Relaxed surfaces of TaAl2Ag6 (I4/mmm)

Miller indices refer to the conventional cell with roughly a = 2.9 Å, c = 36.1 Å. A slab's termination, or an adsorbate's site, needn't be the most stable one. Unless it was free, the lattice is the bulk crystal's, which may come from another functional.

A (001) slab with O added as an adsorbate (30 Ag, 10 Al, 1 O and 5 Ta atoms), relaxed in r2SCAN with the first 20 atoms held:
46
Lattice="2.8693 5.7385 0 -5.7385 2.8693 0 0 0 31.1526" pbc="T T F"
Ag 0 0 6.215
Ag -2.869 2.869 6.215
Ag 0 2.869 6.215
Ag -2.869 5.739 6.215
Ag 0 5.739 6.215
Ag -1.435 1.435 8.26
Ag -4.304 4.304 8.26
Ag -1.435 4.304 8.26
Ag 1.435 4.304 8.26
Ag -1.435 7.173 8.26
Ag 0 0 10.366
Ag -2.869 2.869 10.366
Ag 0 2.869 10.366
Ag -2.869 5.739 10.366
Ag 0 5.739 10.366
Ag -1.435 1.435 12.439
Ag -4.304 4.304 12.439
Ag -1.435 4.304 12.439
Ag 1.435 4.304 12.439
Ag -1.435 7.173 12.439
Ag -0.001 0.002 14.576
Ag -2.871 2.871 14.576
Ag -0.001 2.871 14.576
Ag -2.87 5.74 14.579
Ag -0.001 5.741 14.576
Al -1.437 1.437 16.508
Al -4.308 4.302 16.508
Al -1.433 4.306 16.507
Al 1.43 4.309 16.509
Al -1.434 7.178 16.511
Ta -0.005 0.009 18.534
Ta -2.86 2.866 18.533
Ta -0.01 2.866 18.531
Ta -2.875 5.737 18.511
Ta 0.006 5.744 18.535
Al -1.418 1.414 20.525
Al -4.289 4.302 20.501
Al 1.418 4.283 20.499
Al -1.435 4.365 20.501
Al -1.47 7.19 20.482
O -1.34 1.326 22.303
Ag -3.066 5.713 22.389
Ag -2.854 3.075 22.471
Ag 0.02 3.237 22.476
Ag -2.627 8.355 22.527
Ag -0.435 5.922 22.616

A (001) slab with O added as an adsorbate (30 Ag, 10 Al, 1 O and 5 Ta atoms), relaxed in r2SCAN with the first 25 atoms held:
46
Lattice="2.8693 5.7385 0 -5.7385 2.8693 0 0 0 31.1526" pbc="T T F"
Ag 0 0 6.294
Ag -2.869 2.869 6.294
Ag 0 2.869 6.294
Ag -2.869 5.739 6.294
Ag 0 5.739 6.294
Al -1.435 1.435 8.141
Al -4.304 4.304 8.141
Al -1.435 4.304 8.141
Al 1.435 4.304 8.141
Al -1.435 7.173 8.141
Ta 0 0 10.141
Ta -2.869 2.869 10.141
Ta 0 2.869 10.141
Ta -2.869 5.739 10.141
Ta 0 5.739 10.141
Al -1.435 1.435 12.156
Al -4.304 4.304 12.156
Al -1.435 4.304 12.156
Al 1.435 4.304 12.156
Al -1.435 7.173 12.156
Ag 0 0 14.083
Ag -2.869 2.869 14.083
Ag 0 2.869 14.083
Ag -2.869 5.739 14.083
Ag 0 5.739 14.083
Ag -1.435 1.435 16.204
Ag -4.302 4.305 16.21
Ag -1.436 4.306 16.21
Ag 1.436 4.302 16.21
Ag -1.436 7.172 16.21
Ag -2.868 2.878 18.29
Ag 0.008 2.868 18.29
Ag -2.869 5.739 18.295
Ag -0.008 5.74 18.29
Ag -2.87 8.599 18.29
Ag -1.435 1.435 20.317
Ag -4.303 4.287 20.387
Ag -1.418 4.304 20.387
Ag 1.418 4.303 20.387
Ag -1.435 7.19 20.387
Ag -2.897 2.904 22.442
Ag 0.035 2.897 22.442
Ag -2.869 5.739 22.369
Ag -0.035 5.711 22.442
Ag -2.842 8.573 22.442
O -1.435 1.435 23.257

A (001) slab (30 Ag, 10 Al and 5 Ta atoms), relaxed in r2SCAN with the first 20 atoms held:
45
Lattice="2.8693 5.7385 0 -5.7385 2.8693 0 0 0 31.1526" pbc="T T F"
Ag 0 0 6.215
Ag -2.869 2.869 6.215
Ag 0 2.869 6.215
Ag -2.869 5.739 6.215
Ag 0 5.739 6.215
Ag -1.435 1.435 8.26
Ag -4.304 4.304 8.26
Ag -1.435 4.304 8.26
Ag 1.435 4.304 8.26
Ag -1.435 7.173 8.26
Ag 0 0 10.366
Ag -2.869 2.869 10.366
Ag 0 2.869 10.366
Ag -2.869 5.739 10.366
Ag 0 5.739 10.366
Ag -1.435 1.435 12.439
Ag -4.304 4.304 12.439
Ag -1.435 4.304 12.439
Ag 1.435 4.304 12.439
Ag -1.435 7.173 12.439
Ag 0 0.003 14.578
Ag -2.869 2.872 14.579
Ag 0 2.872 14.578
Ag -2.869 5.741 14.579
Ag 0 5.741 14.579
Al -1.43 1.438 16.505
Al -4.3 4.307 16.506
Al -1.431 4.306 16.505
Al 1.439 4.306 16.505
Al -1.431 7.176 16.505
Ta -5.732 2.872 18.523
Ta -2.863 2.872 18.523
Ta 0.006 2.872 18.523
Ta -2.863 5.741 18.522
Ta 0.006 5.742 18.521
Al -1.428 1.437 20.526
Al -4.296 4.306 20.526
Al -1.428 4.308 20.527
Al 1.44 4.307 20.527
Al -1.428 7.176 20.527
Ag -5.731 2.871 22.362
Ag -2.864 2.874 22.371
Ag 0.007 2.873 22.365
Ag -2.863 5.744 22.366
Ag -0.002 5.747 22.367
